Relaxed structures from a DFT study of interstitial O near the interface of amorphous SiO2 on amorphous InGaZnO4

They can include metastable forms and reference structures, such as a clean host or a free molecule. Learned potentials proposed many of the starting structures, and made any amorphous part.

A periodic cell (Ga20In20O151Si35Zn20, charge -2), relaxed in r2SCAN:
246
Lattice="11 0 0 0 11 0 0 0 26.3236" pbc="T T T"
O 7.667 9.978 0.032
O 5.67 1.711 0.29
O 4.402 4.076 0.333
O 4.505 9.995 0.275
O 6.832 4.277 0.359
Zn 9.437 1.896 0.549
Zn 0.395 5.773 0.582
O 1.523 7.409 0.564
O 2.073 2.437 0.651
O 1.898 10.306 0.818
Ga 6.701 0.372 0.928
In 5.458 5.846 0.949
O 9.522 6.088 1.058
O 6.651 7.532 1.166
O 10.005 9.128 1.178
O 8.184 1.01 1.694
Zn 3.053 3.942 1.843
In 8.638 7.682 1.916
Ga 0.916 8.813 1.853
O 9.474 3.306 1.953
In 1.929 1.004 2.16
O 1.223 4.832 2.194
Zn 4.489 9.463 2.366
O 6.002 10.711 2.502
O 4.422 5.455 2.724
O 2.689 8.501 2.832
Ga 10.911 3.703 2.924
Zn 8.06 2.407 2.989
O 10.971 7.581 3.093
O 6.214 2.925 3.239
O 0.718 10.349 3.179
O 3.298 2.606 3.276
O 3.479 10.994 3.269
O 0.716 2.155 3.54
Zn 3.763 7.072 3.721
O 8.209 8.673 3.708
In 5.094 1.263 3.849
Ga 5.673 4.568 3.822
Zn 7.484 10.475 3.784
O 7.126 5.715 3.898
Zn 0.899 6.06 3.851
Ga 2.265 9.891 4.144
O 5.181 8.31 4.194
O 8.641 0.967 4.353
O 10.466 4.637 4.511
In 10.698 0.687 4.732
Zn 6.869 7.491 4.82
In 10.001 8.277 4.81
O 2.485 6.248 4.928
Ga 2.516 2.293 4.951
O 6.192 0.035 5.281
In 8.5 4.993 5.331
O 1.828 0.61 5.397
O 4.861 4.725 5.483
O 4.258 2.002 5.721
O 2.683 9.074 5.708
O 7.314 3.338 5.822
O 10.67 9.9 5.838
O 8.654 7.019 5.876
Zn 5.093 9.38 5.851
O 1.928 3.624 6.149
O 0.238 7.082 6.122
Ga 3.197 5.031 6.243
In 7.915 1.359 6.345
Zn 10.957 3.751 6.346
O 10.186 1.975 6.356
Ga 1.954 7.577 6.492
Ga 5.694 3.66 6.8
O 6.249 7.998 6.893
In 2.003 10.547 7.235
Ga 4.527 1.01 7.274
O 9.486 4.845 7.32
O 3.016 6.41 7.449
Ga 10.018 6.71 7.495
O 4.344 10.201 7.502
O 8.197 10.591 7.455
O 6.075 1.883 7.668
Zn 10.059 9.938 7.684
O 6.567 5.017 7.845
Ga 7.548 8.906 7.805
O 4.02 3.958 7.882
O 2.882 1.284 8.141
O 1.654 8.688 8.204
Zn 10.379 1.74 8.337
O 9.239 8.214 8.302
Ga 2.476 3.027 8.447
Zn 5.722 6.728 8.387
O 0.371 0.09 8.493
O 8.489 2.251 8.465
Ga 8.006 4.064 8.587
O 0.641 3.322 8.702
O 0.355 6.252 8.815
Ga 6.78 1.47 9.445
In 2.32 6.987 9.391
O 4.382 7.673 9.502
O 6.851 9.096 9.523
Ga 10.82 4.721 9.632
In 4.766 9.669 9.636
Zn 4.893 4.167 9.789
O 5.111 0.677 9.934
O 6.649 3.311 9.961
O 8.984 4.871 9.966
Zn 1.001 9.663 9.963
O 3.19 3.043 10.243
O 6.321 6.157 10.487
O 3.524 5.584 10.576
O 2.861 10.129 10.746
In 8.402 9.596 10.783
O 10.358 10.287 10.82
O 7.768 0.709 10.861
In 3.263 1.13 10.991
O 1.435 7.999 11.104
Ga 7.966 5.849 11.227
O 0.593 4.964 11.307
Ga 4.802 6.754 11.336
O 9.845 2.513 11.392
Zn 2.427 4.271 11.519
O 9.03 7.289 11.636
Ga 10.633 0.875 11.752
In 7.803 2.712 11.761
O 1.335 1.566 11.954
O 4.76 8.477 12.095
In 0.175 6.886 12.326
O 5.786 2.499 12.398
Zn 10.66 3.806 12.597
O 7.653 4.659 12.605
In 2.716 8.933 12.712
O 7.566 9.438 12.698
O 3.663 1.107 13.096
O 4.59 5.698 13.094
O 9.966 0.045 13.34
Zn 7.943 0.223 13.42
O 2.206 6.849 13.407
O 2.475 4.148 13.461
Zn 8.539 7.923 13.495
Ga 5.784 9.196 13.526
Si 5.172 1.525 13.574
O 10.258 5.47 13.618
O 5.985 0.112 13.684
O 10.431 8.376 13.665
O 1.393 10.15 13.782
O 8.255 2.072 13.936
In 5.998 4.212 13.895
Si 3.135 5.605 13.902
In 1.927 1.986 13.981
O 10.891 2.658 14.148
Si 10.842 9.878 14.106
O 6.746 7.818 14.445
O 4.11 9.206 14.533
O 5.162 2.522 14.822
Si 9.474 2.501 14.935
Si 9.78 5.401 15.159
O 8.709 6.608 15.442
O 9.08 3.982 15.49
O 6.365 5.338 15.519
O 3.431 5.631 15.497
Si 7.062 6.743 15.641
O 10.309 9.996 15.648
O 2.1 1.969 15.973
O 0.087 5.567 16.085
Si 4.079 9.674 16.095
O 9.685 1.5 16.187
O 5.375 10.611 16.31
O 2.75 10.474 16.53
O 7.883 10.702 16.605
Si 9.483 10.96 16.641
Si 3.625 5.106 17.02
Si 2.482 0.967 17.146
O 4.426 3.728 17.064
O 6.702 7.39 17.081
O 4.265 8.442 17.114
Si 6.494 0.169 17.311
O 6.336 1.776 17.441
O 2.131 4.924 17.648
Si 0.591 5.412 17.599
Si 4.972 2.514 17.949
Si 5.301 7.485 17.899
O 3.802 1.401 17.999
O 4.491 6.095 17.976
O 10.003 10.664 18.134
O 0.487 6.896 18.25
O 1.311 0.894 18.259
O 10.622 4.407 18.423
O 6.355 10.544 18.803
Si 10.943 0.619 19.04
O 10.066 1.96 19.253
O 5.319 3.073 19.432
O 5.738 8.062 19.361
O 2.5 8.014 19.581
Si 10.347 3.47 19.714
Si 1.055 7.286 19.697
Si 5.771 9.588 19.963
O 4.213 9.868 20.339
O 0.05 8.307 20.44
O 3.109 4.008 20.516
O 0.246 10.938 20.463
O 0.659 3.405 20.648
O 9.107 4.013 20.608
O 1.235 5.94 20.561
Si 4.693 3.802 20.713
O 5.292 5.297 20.913
Si 3.22 8.712 20.865
Si 1.713 4.51 21.125
Si 0.493 9.602 21.324
O 6.576 9.813 21.335
O 3.936 7.534 21.72
O 2.055 9.428 21.727
O 4.955 2.905 22.026
Si 4.926 6.319 22.119
Si 8.762 3.858 22.188
O 7.552 2.817 22.386
O 6.313 6.936 22.591
O 1.781 4.667 22.723
O 10.658 9.659 22.675
O 8.328 5.262 22.841
O 8.744 7.831 22.817
Si 6.629 10.31 22.904
Si 6.121 2.41 23.034
O 10.107 3.41 22.961
O 6.031 0.806 23.098
O 8.221 10.402 23.228
O 4.243 5.429 23.305
Si 7.723 6.68 23.308
Si 9.309 9.225 23.417
Si 2.844 4.878 23.921
O 5.871 9.307 23.887
O 5.911 3.149 24.463
Si 10.477 3.383 24.544
O 2.953 3.413 24.624
O 0.657 2.295 24.738
O 2.319 6.098 24.865
O 7.513 6.624 24.914
O 9.62 8.977 24.971
O 2.838 0.701 25.135
O 2.671 8.911 25.051
O 10.787 4.84 25.226
O 9.063 3.026 25.301
Si 2.15 2.184 25.364
Si 2.704 7.421 25.742
In 6.043 8.584 25.759
In 8.605 5.036 25.907
Si 3.012 10.263 25.935
O 10.106 0.355 26.042
Si 5.69 3.214 26.087
O 4.27 7.214 26.184
Si 9.376 9.978 26.239

A periodic cell (Ga20In20O151Si35Zn20), relaxed in r2SCAN:
246
Lattice="11 0 0 0 11 0 0 0 26.3236" pbc="T T T"
O 6.824 4.536 0.062
O 4.802 10.186 0.132
O 7.623 9.909 0.179
Si 9.306 10.094 0.172
O 6.678 1.859 0.435
O 1.521 7.452 0.505
Zn 8.76 2.192 0.639
O 2.104 2.534 0.629
O 4.604 3.682 0.609
Zn 0.444 5.706 0.57
O 9.62 0.551 0.685
Ga 6.318 0.111 0.762
O 2.135 10.477 0.777
O 9.545 6.054 0.926
In 5.371 5.785 0.957
O 6.62 7.452 1.165
O 10.002 9.002 1.179
In 8.611 7.549 1.903
Ga 0.884 8.659 1.924
Zn 2.97 3.871 1.974
In 1.876 1.015 2.153
O 9.007 3.291 2.203
O 1.057 4.718 2.21
O 6.08 10.766 2.523
O 4.286 5.387 2.697
Zn 4.626 9.358 2.683
O 2.696 8.434 2.815
Ga 10.671 3.607 2.868
O 10.931 7.431 3.096
O 0.73 10.223 3.113
O 5.993 2.829 3.18
O 0.413 1.992 3.279
O 3.515 10.914 3.296
O 3.104 2.514 3.409
Zn 7.854 2.485 3.495
O 8.159 8.53 3.68
Ga 5.554 4.499 3.795
Zn 3.656 6.988 3.752
O 7.013 5.622 3.916
Zn 0.797 5.884 3.932
Zn 7.418 10.274 3.895
In 5.037 1.176 4.003
Ga 2.248 9.839 4.126
O 8.551 0.827 4.248
O 5.131 8.21 4.253
O 10.363 4.51 4.516
In 10.638 0.598 4.642
In 9.953 8.165 4.798
O 2.419 6.13 4.943
Zn 6.825 7.394 4.881
Ga 2.556 2.204 5.156
O 6.164 10.873 5.298
O 1.746 0.553 5.368
In 8.403 4.934 5.384
O 4.767 4.576 5.456
O 7.293 3.15 5.583
O 2.644 9.005 5.689
O 10.57 9.834 5.761
O 4.254 1.877 5.895
O 8.589 6.949 5.864
Zn 5.027 9.302 5.968
O 0.194 6.991 6.104
O 10.118 1.847 6.309
O 1.868 3.553 6.26
Zn 10.872 3.642 6.348
Ga 3.158 4.973 6.294
In 7.929 1.234 6.368
Ga 1.899 7.522 6.511
Ga 5.643 3.509 6.739
O 6.214 7.933 6.942
In 1.991 10.482 7.234
O 9.45 4.765 7.295
O 3.025 6.388 7.446
Ga 10.006 6.615 7.511
O 8.173 10.496 7.48
Ga 4.505 0.957 7.645
O 6.13 1.827 7.607
Zn 10.041 9.817 7.64
O 4.24 10.136 7.566
O 6.596 4.91 7.661
O 4.002 3.896 7.898
Ga 7.517 8.822 7.888
O 2.743 1.258 8.18
O 1.575 8.614 8.167
Zn 10.361 1.649 8.343
O 9.216 8.114 8.286
O 8.49 2.217 8.449
Ga 2.396 3.025 8.448
Zn 5.665 6.602 8.368
O 0.322 10.987 8.458
Ga 7.967 4.026 8.6
O 0.558 3.245 8.738
O 0.366 6.148 8.778
Ga 6.818 1.463 9.405
In 2.286 6.96 9.399
O 4.353 7.624 9.492
O 6.841 9.08 9.6
O 5.031 0.708 9.68
Ga 10.778 4.667 9.662
In 4.758 9.607 9.733
Zn 4.839 4.103 9.837
O 6.624 3.295 9.921
O 8.944 4.899 9.928
Zn 0.931 9.649 9.977
O 3.128 3.032 10.242
O 6.279 6.097 10.425
O 3.482 5.554 10.578
O 2.844 10.117 10.736
O 7.671 0.696 10.847
O 10.315 10.331 10.847
In 8.364 9.63 10.893
In 3.153 1.123 10.974
O 1.387 8.003 11.084
Ga 7.926 5.846 11.215
O 0.535 4.971 11.324
Ga 4.777 6.73 11.318
O 9.771 2.522 11.411
Zn 2.365 4.266 11.529
O 8.967 7.298 11.658
Ga 10.579 0.9 11.815
In 7.738 2.66 11.804
O 1.278 1.601 11.957
O 4.761 8.501 12.037
O 5.711 2.512 12.348
In 0.141 6.91 12.345
Zn 10.564 3.843 12.612
O 7.618 4.644 12.584
In 2.699 8.935 12.723
O 7.579 9.479 12.819
O 3.607 1.113 13.055
O 4.575 5.723 13.075
O 9.928 0.064 13.399
O 2.193 6.869 13.39
Si 5.112 1.541 13.537
O 2.459 4.172 13.458
Zn 8.513 7.898 13.543
Ga 5.759 9.202 13.518
O 10.244 5.507 13.649
O 5.936 0.138 13.652
Zn 7.914 0.212 13.706
O 10.408 8.399 13.688
O 1.372 10.169 13.75
In 5.966 4.224 13.896
Si 3.123 5.626 13.895
In 1.902 2.038 13.982
O 8.217 2.107 14.001
O 10.857 2.693 14.139
Si 10.836 9.895 14.135
O 6.644 7.757 14.389
O 4.084 9.226 14.505
O 5.103 2.538 14.783
Si 9.463 2.556 14.968
Si 9.759 5.462 15.191
O 8.655 6.658 15.406
O 9.083 4.035 15.528
O 6.359 5.306 15.538
O 3.431 5.644 15.484
Si 7.001 6.74 15.618
O 10.37 10.04 15.698
O 2.129 2.05 15.959
O 0.03 5.691 16.145
Si 4.058 9.71 16.071
O 9.721 1.561 16.212
O 5.387 10.608 16.273
O 2.747 10.544 16.488
O 7.902 10.772 16.469
Si 9.508 0.019 16.648
Si 3.6 5.128 17.017
O 6.649 7.425 17.036
Si 2.481 1.03 17.126
O 4.414 3.757 17.088
O 4.215 8.48 17.094
Si 6.518 0.198 17.24
O 6.326 1.798 17.393
O 2.099 4.964 17.629
Si 0.583 5.521 17.642
Si 5.26 7.522 17.869
O 3.799 1.428 18.005
Si 4.978 2.535 17.95
O 4.455 6.133 17.968
O 1.271 0.967 18.197
O 9.935 10.779 18.178
O 0.564 7.009 18.29
O 10.61 4.553 18.511
O 6.472 10.552 18.727
Si 10.935 0.727 19.041
O 10.089 2.082 19.308
O 5.736 8.099 19.318
O 5.377 3.075 19.437
O 2.6 8.122 19.604
Si 1.155 7.395 19.729
Si 10.358 3.59 19.786
Si 5.865 9.626 19.895
O 4.336 9.994 20.311
O 0.313 0.04 20.444
O 3.132 4.026 20.37
O 0.167 8.408 20.515
O 1.351 6.042 20.58
O 0.666 3.532 20.726
Si 4.703 3.852 20.668
O 9.129 4.135 20.716
O 5.277 5.36 20.872
Si 3.341 8.847 20.857
Si 1.808 4.587 21.082
Si 0.619 9.741 21.334
O 6.713 9.786 21.256
O 4.101 7.694 21.723
O 2.189 9.582 21.723
O 4.902 3.026 22.05
Si 5.075 6.446 22.051
Si 8.807 3.967 22.292
O 6.56 6.984 22.361
O 7.469 3.1 22.497
O 2.033 4.724 22.667
O 10.828 9.866 22.715
Si 6.738 10.375 22.786
O 6.063 0.848 22.864
Si 6.074 2.448 23.002
O 10.085 3.326 23.038
O 8.947 8.064 22.957
O 8.594 5.422 23.055
O 8.317 10.621 23.109
Si 7.886 6.893 23.242
O 4.454 5.659 23.354
Si 9.454 9.538 23.453
O 6.073 9.375 23.848
Si 3.008 5.104 23.875
O 1.191 2.365 24.341
O 5.78 2.883 24.54
Si 10.394 3.216 24.632
O 2.348 6.345 24.703
O 3.16 3.75 24.768
O 7.53 6.89 24.837
O 9.762 9.582 25.029
O 0.028 1.734 25.066
O 2.864 9.078 25.093
O 3.258 0.937 25.19
O 8.87 3.138 25.286
O 10.888 4.625 25.305
Si 2.503 2.393 25.394
In 8.65 5.22 25.637
In 6.16 8.424 25.642
Si 2.736 7.56 25.713
Si 3.233 10.454 25.921
Si 5.918 3.183 26.124
O 4.281 7.239 26.199

A periodic cell (Ga20In20O151Si35Zn20), relaxed in r2SCAN:
246
Lattice="11 0 0 0 11 0 0 0 26.3236" pbc="T T T"
O 7.644 9.915 0.028
O 5.824 1.728 0.273
O 6.845 4.336 0.256
O 4.582 10.012 0.306
O 4.434 4.02 0.392
Zn 0.406 5.766 0.563
O 1.525 7.408 0.555
Zn 9.248 1.92 0.669
O 2.165 2.421 0.694
O 1.937 10.305 0.83
Ga 6.629 0.267 0.886
In 5.443 5.819 0.976
O 9.519 6.073 1.015
O 6.617 7.522 1.197
O 9.994 9.116 1.174
O 8.156 0.861 1.801
Ga 0.927 8.777 1.837
Zn 3.039 3.892 1.898
In 8.616 7.641 1.898
O 9.23 3.324 1.979
In 1.93 0.983 2.196
O 1.147 4.76 2.172
Zn 4.533 9.405 2.382
O 6.016 10.675 2.514
O 4.382 5.402 2.739
O 2.778 8.451 2.801
Ga 10.797 3.651 2.856
Zn 7.959 2.35 3.13
O 0.009 7.527 3.068
O 6.108 2.859 3.215
O 0.755 10.238 3.195
O 0.426 1.985 3.251
O 3.519 10.947 3.279
O 3.167 2.561 3.406
O 8.223 8.651 3.68
Ga 5.649 4.525 3.826
Zn 0.893 5.974 3.839
Zn 3.783 7.021 3.755
Zn 7.515 10.44 3.785
O 7.085 5.685 3.896
In 5.07 1.211 3.96
Ga 2.307 9.807 4.116
O 5.194 8.296 4.215
O 8.629 0.941 4.394
O 10.437 4.558 4.479
In 10.713 0.653 4.713
Zn 6.887 7.478 4.846
In 10.027 8.245 4.771
O 2.471 6.209 4.93
Ga 2.625 2.262 5.157
O 6.243 10.947 5.248
In 8.477 4.971 5.327
O 1.802 0.624 5.391
O 4.824 4.644 5.477
O 7.303 3.286 5.731
O 2.687 9.049 5.706
O 8.645 7.002 5.818
O 10.622 9.883 5.819
O 4.312 1.909 5.881
Zn 5.087 9.369 5.904
O 0.229 7.051 6.102
O 1.924 3.614 6.247
Ga 3.2 5.033 6.271
In 7.948 1.347 6.388
O 10.195 1.934 6.357
Zn 10.936 3.735 6.353
Ga 1.934 7.561 6.502
Ga 5.697 3.605 6.786
O 6.248 7.994 6.908
In 2.025 10.535 7.228
O 9.481 4.834 7.29
O 3.031 6.421 7.452
Ga 10.017 6.689 7.486
O 4.307 10.188 7.522
O 8.177 10.595 7.526
Ga 4.543 1.011 7.617
O 6.157 1.88 7.648
Zn 10.043 9.905 7.67
O 6.588 4.998 7.779
O 4.04 3.946 7.91
Ga 7.532 8.9 7.857
O 2.791 1.301 8.195
O 1.622 8.679 8.185
O 9.226 8.185 8.273
Zn 10.409 1.728 8.359
Zn 5.689 6.682 8.377
O 0.358 0.059 8.476
O 8.537 2.272 8.473
Ga 2.449 3.075 8.462
Ga 7.998 4.076 8.605
O 0.611 3.322 8.736
O 0.362 6.235 8.789
Ga 6.852 1.472 9.421
In 2.303 6.996 9.399
O 4.372 7.657 9.49
Ga 10.799 4.735 9.65
O 6.847 9.072 9.579
O 5.065 0.719 9.701
In 4.772 9.637 9.706
Zn 4.897 4.168 9.833
O 6.666 3.304 9.949
O 8.965 4.935 9.946
Zn 0.963 9.665 9.958
O 3.182 3.067 10.255
O 6.263 6.096 10.475
O 3.473 5.599 10.584
O 2.859 10.137 10.722
O 10.326 10.323 10.799
O 7.707 0.686 10.869
In 3.183 1.144 10.95
In 8.386 9.572 10.871
O 1.393 8.034 11.094
Ga 7.925 5.86 11.23
O 0.554 4.99 11.321
Ga 4.767 6.748 11.346
O 9.793 2.533 11.386
Zn 2.388 4.285 11.53
O 8.963 7.323 11.65
Ga 10.586 0.9 11.765
In 7.763 2.692 11.799
O 1.287 1.594 11.927
O 4.747 8.505 12.062
In 0.154 6.911 12.346
O 5.734 2.501 12.359
Zn 10.601 3.836 12.602
O 7.62 4.66 12.601
In 2.693 8.954 12.729
O 7.557 9.455 12.788
O 3.614 1.105 13.042
O 4.557 5.716 13.089
O 9.919 0.053 13.335
O 2.181 6.871 13.39
Si 5.115 1.526 13.534
O 2.437 4.167 13.461
Ga 5.744 9.194 13.543
Zn 7.906 0.212 13.575
O 10.223 5.501 13.625
Zn 8.51 7.902 13.557
O 5.931 0.121 13.665
O 10.405 8.399 13.668
O 1.356 10.19 13.754
In 5.961 4.229 13.894
Si 3.1 5.622 13.904
In 1.888 2 13.962
O 8.206 2.083 13.962
O 10.842 2.667 14.128
Si 10.814 9.902 14.111
O 6.659 7.779 14.426
O 4.061 9.211 14.521
O 5.101 2.537 14.772
Si 9.44 2.528 14.946
Si 9.742 5.43 15.169
O 8.655 6.638 15.415
O 9.043 4.009 15.486
O 6.341 5.313 15.535
O 3.399 5.652 15.493
Si 7.001 6.737 15.643
O 10.298 10.033 15.654
O 2.097 1.992 15.938
O 0.031 5.604 16.11
Si 4.029 9.677 16.094
O 9.661 1.532 16.195
O 5.345 10.591 16.291
O 2.707 10.492 16.516
O 7.854 10.725 16.545
Si 9.455 10.99 16.645
O 4.391 3.73 17.036
Si 3.582 5.106 17.015
Si 2.443 0.992 17.125
O 6.644 7.397 17.071
O 4.204 8.44 17.105
Si 6.465 0.168 17.283
O 6.291 1.774 17.399
O 2.087 4.909 17.632
Si 0.558 5.435 17.618
Si 4.937 2.518 17.926
Si 5.245 7.489 17.897
O 3.761 1.409 17.988
O 4.443 6.094 17.976
O 1.239 0.959 18.202
O 9.938 10.716 18.151
O 0.504 6.921 18.261
O 10.582 4.454 18.465
O 6.356 10.543 18.777
Si 10.904 0.673 19.035
O 10.022 2.005 19.299
O 5.697 8.071 19.35
O 5.303 3.082 19.402
O 2.52 8.025 19.604
Si 1.069 7.31 19.709
Si 10.32 3.515 19.758
Si 5.766 9.598 19.945
O 4.22 9.902 20.349
O 0.063 8.341 20.441
O 0.277 10.976 20.433
O 3.089 4.018 20.481
O 1.233 5.966 20.583
O 0.638 3.43 20.68
Si 4.671 3.81 20.678
O 9.116 4.087 20.699
O 5.268 5.305 20.892
Si 3.235 8.739 20.88
Si 1.712 4.528 21.121
Si 0.513 9.646 21.302
O 6.59 9.805 21.315
O 3.971 7.574 21.744
O 2.065 9.456 21.738
O 4.93 2.913 21.995
Si 4.941 6.331 22.1
Si 8.771 3.863 22.266
O 7.527 2.859 22.409
O 6.37 6.9 22.535
O 10.655 9.734 22.642
O 1.807 4.664 22.723
O 8.796 7.842 22.83
Si 6.611 10.309 22.879
Si 6.086 2.412 23.005
O 10.087 3.321 23.036
O 6.016 0.808 23.066
O 8.394 5.243 23.059
O 8.197 10.404 23.242
O 4.269 5.461 23.314
Si 7.748 6.717 23.313
Si 9.328 9.269 23.389
Si 2.866 4.896 23.912
O 5.849 9.306 23.868
O 5.856 3.14 24.437
Si 10.514 3.329 24.599
O 2.966 3.444 24.652
O 0.697 2.254 24.826
O 2.321 6.112 24.858
O 7.488 6.76 24.923
O 9.696 9.072 24.95
O 2.73 8.927 25.08
O 2.917 0.716 25.168
O 10.792 4.819 25.222
Si 2.218 2.195 25.402
O 9.117 2.986 25.412
Si 2.719 7.425 25.738
In 6.061 8.479 25.693
In 8.611 5.087 25.802
Si 3.074 10.277 25.96
O 9.917 0.433 26.14
Si 5.717 3.222 26.059
O 4.277 7.194 26.197
Si 9.329 9.952 26.257

A periodic cell (Ga20In20O151Si35Zn20, charge +1, net moment 1 μB), relaxed in r2SCAN:
246
Lattice="11 0 0 0 11 0 0 0 26.3236" pbc="T T T"
O 7.627 9.953 0.05
O 4.459 10.048 0.204
O 6.791 4.374 0.251
O 5.853 1.75 0.393
O 4.387 4.007 0.403
Zn 0.331 5.799 0.575
O 1.485 7.418 0.585
Zn 9.229 2.028 0.675
O 2.059 2.436 0.657
O 1.832 10.296 0.783
In 5.384 5.852 0.92
Ga 6.726 0.309 0.991
O 9.451 6.136 1.037
O 6.549 7.571 1.195
O 9.945 9.126 1.2
O 8.273 0.883 1.827
Zn 2.979 3.912 1.84
In 8.529 7.688 1.946
Ga 0.874 8.787 1.858
In 1.784 0.992 2.124
O 9.21 3.364 2.073
Zn 4.34 9.567 2.126
O 1.115 4.786 2.176
O 5.982 10.685 2.562
O 4.403 5.447 2.727
O 2.771 8.514 2.829
Ga 10.784 3.681 2.903
O 3.415 0.033 3.145
O 10.969 7.558 3.109
Zn 7.996 2.292 3.212
O 6.164 2.906 3.241
O 0.711 10.267 3.194
O 0.415 2.016 3.338
O 3.151 2.627 3.339
Zn 3.758 7.05 3.696
In 4.981 1.284 3.761
Ga 5.665 4.577 3.813
Zn 0.881 6.006 3.833
O 8.154 8.64 3.793
O 7.157 5.684 3.926
Ga 2.293 9.91 4.13
Zn 7.232 10.329 4.092
O 5.235 8.08 4.437
O 8.469 0.837 4.506
O 10.468 4.584 4.536
In 10.65 0.628 4.722
In 10 8.264 4.821
O 2.451 6.259 4.924
Zn 6.92 7.372 4.974
Ga 2.615 2.301 5.075
O 1.88 0.621 5.356
In 8.524 4.938 5.364
O 5.692 10.857 5.372
O 4.902 4.79 5.486
O 4.417 2.129 5.717
O 2.768 9.065 5.699
O 7.316 3.284 5.827
O 10.81 9.853 5.828
O 8.634 6.99 5.907
Zn 4.861 9.093 6.026
O 0.197 7.056 6.147
O 1.974 3.633 6.2
Ga 3.233 5.077 6.237
O 10.239 1.954 6.35
Zn 0.002 3.753 6.4
In 8.084 1.442 6.546
Ga 1.916 7.58 6.488
Ga 5.662 3.594 6.766
Ga 4.769 0.785 7.008
O 6.283 7.922 6.97
O 8.298 10.458 7.176
In 2.062 10.554 7.248
O 9.492 4.822 7.33
O 3.041 6.454 7.429
Ga 10.047 6.672 7.578
O 4.383 10.072 7.64
Zn 10.14 9.88 7.672
O 6.169 1.72 7.755
Ga 7.573 8.919 7.828
O 4.061 3.967 7.857
O 6.572 4.923 7.875
O 3.079 1.251 7.961
O 1.623 8.671 8.165
Zn 10.473 1.738 8.386
Ga 2.55 2.952 8.355
O 9.247 8.186 8.367
O 0.431 0.088 8.475
Zn 5.768 6.658 8.458
O 8.583 2.242 8.551
Ga 8.024 4.033 8.625
O 0.703 3.296 8.656
O 0.389 6.185 8.834
In 2.347 6.964 9.385
O 4.401 7.669 9.513
O 6.914 9.312 9.507
Ga 6.714 1.42 9.623
Zn 4.891 4.119 9.731
Ga 10.875 4.642 9.68
In 4.798 9.649 9.797
O 6.642 3.282 10.038
O 9.017 4.863 9.976
Zn 1.01 9.623 9.962
O 5.125 0.639 10.214
O 3.177 2.994 10.182
O 3.626 5.537 10.524
O 6.414 6.304 10.455
O 10.326 10.279 10.701
In 8.502 9.338 10.815
O 2.826 10.105 10.769
O 7.823 0.802 11.042
In 3.185 1.113 10.981
O 1.454 7.973 11.088
Ga 8.028 5.905 11.194
O 9.975 2.605 11.345
O 0.688 4.957 11.3
Ga 4.835 6.768 11.315
Zn 2.542 4.253 11.512
Ga 10.553 0.869 11.637
O 9.098 7.324 11.621
In 7.952 2.842 11.782
O 1.292 1.452 11.934
O 4.776 8.513 12.064
In 0.239 6.851 12.347
O 5.771 2.599 12.529
O 7.644 4.76 12.581
Zn 10.974 3.75 12.675
In 2.719 8.949 12.732
O 7.557 9.359 12.683
Zn 7.912 0.254 13.133
O 3.646 1.072 13.085
O 4.59 5.787 13.074
O 9.942 0.025 13.238
O 2.452 4.241 13.412
O 2.213 6.936 13.44
Si 5.14 1.448 13.546
Ga 5.784 9.17 13.545
O 5.996 0.096 13.648
O 10.303 5.436 13.589
Zn 8.562 7.914 13.582
O 10.47 8.383 13.634
O 8.261 2.082 13.836
In 6.015 4.382 13.849
O 1.355 10.231 13.845
Si 3.119 5.652 13.895
In 1.742 1.456 14.012
Si 10.775 9.895 14.092
O 10.908 2.563 14.182
O 6.706 7.824 14.502
O 4.069 9.241 14.513
O 5.253 2.572 14.729
Si 9.439 2.484 14.894
Si 9.791 5.386 15.124
O 9.058 3.979 15.411
O 8.707 6.613 15.351
O 3.462 5.641 15.477
O 6.381 5.327 15.553
O 10.205 10.016 15.605
Si 7.068 6.744 15.679
O 2.31 1.866 15.871
O 0.057 5.556 16.09
Si 4.046 9.649 16.108
O 9.569 1.501 16.16
O 5.292 10.663 16.278
O 2.707 10.39 16.624
O 7.801 10.67 16.61
Si 9.387 10.965 16.633
O 4.396 3.679 17
Si 3.61 5.083 16.998
O 6.749 7.332 17.145
O 4.329 8.389 17.056
Si 2.482 0.933 17.156
Si 6.424 0.165 17.309
O 6.274 1.776 17.427
O 2.112 4.904 17.609
Si 0.575 5.416 17.605
Si 5.314 7.438 17.917
Si 4.923 2.511 17.973
O 4.493 6.049 17.965
O 1.203 1.013 18.131
O 3.757 1.389 18.06
O 9.946 10.708 18.114
O 0.503 6.912 18.225
O 10.596 4.441 18.455
O 6.274 10.531 18.787
Si 10.892 0.686 18.994
O 9.998 2.006 19.274
O 5.273 3.117 19.427
O 5.697 8.044 19.376
O 2.489 8.015 19.599
Si 10.291 3.514 19.75
Si 1.028 7.314 19.686
Si 5.734 9.575 19.967
O 0.019 8.357 20.398
O 4.191 9.871 20.374
O 0.3 10.988 20.379
O 3.042 4.049 20.467
O 1.161 5.972 20.568
O 0.593 3.432 20.697
Si 4.618 3.836 20.702
O 9.065 4.086 20.664
O 5.229 5.321 20.925
Si 3.184 8.723 20.891
Si 1.661 4.545 21.116
Si 0.472 9.659 21.265
O 6.578 9.805 21.319
O 2.01 9.445 21.735
O 3.894 7.558 21.77
O 4.847 2.942 22.026
Si 4.894 6.346 22.131
Si 8.699 3.912 22.234
O 7.445 2.924 22.408
O 6.312 6.957 22.544
O 10.592 9.788 22.588
O 1.775 4.699 22.715
O 8.749 7.904 22.858
Si 6.576 10.337 22.873
O 5.963 0.828 23.021
Si 6.022 2.43 23.01
O 10.009 3.38 23.021
O 8.34 5.308 23.003
Si 7.699 6.769 23.305
O 8.153 10.46 23.268
O 4.241 5.476 23.358
Si 9.295 9.335 23.39
Si 2.821 4.91 23.916
O 5.808 9.342 23.864
O 5.796 3.085 24.48
Si 10.428 3.392 24.581
O 2.904 3.453 24.644
O 0.599 2.303 24.794
O 2.261 6.103 24.882
O 7.436 6.796 24.919
O 9.708 9.171 24.949
O 2.607 8.916 25.029
O 2.779 0.725 25.11
O 10.715 4.876 25.221
Si 2.117 2.215 25.361
O 9.041 3.049 25.411
Si 2.646 7.434 25.731
In 6.013 8.537 25.687
In 8.554 5.156 25.812
Si 2.941 10.282 25.881
Si 5.689 3.213 26.096
O 9.905 0.483 26.21
O 4.214 7.241 26.183
Si 9.312 9.986 26.286
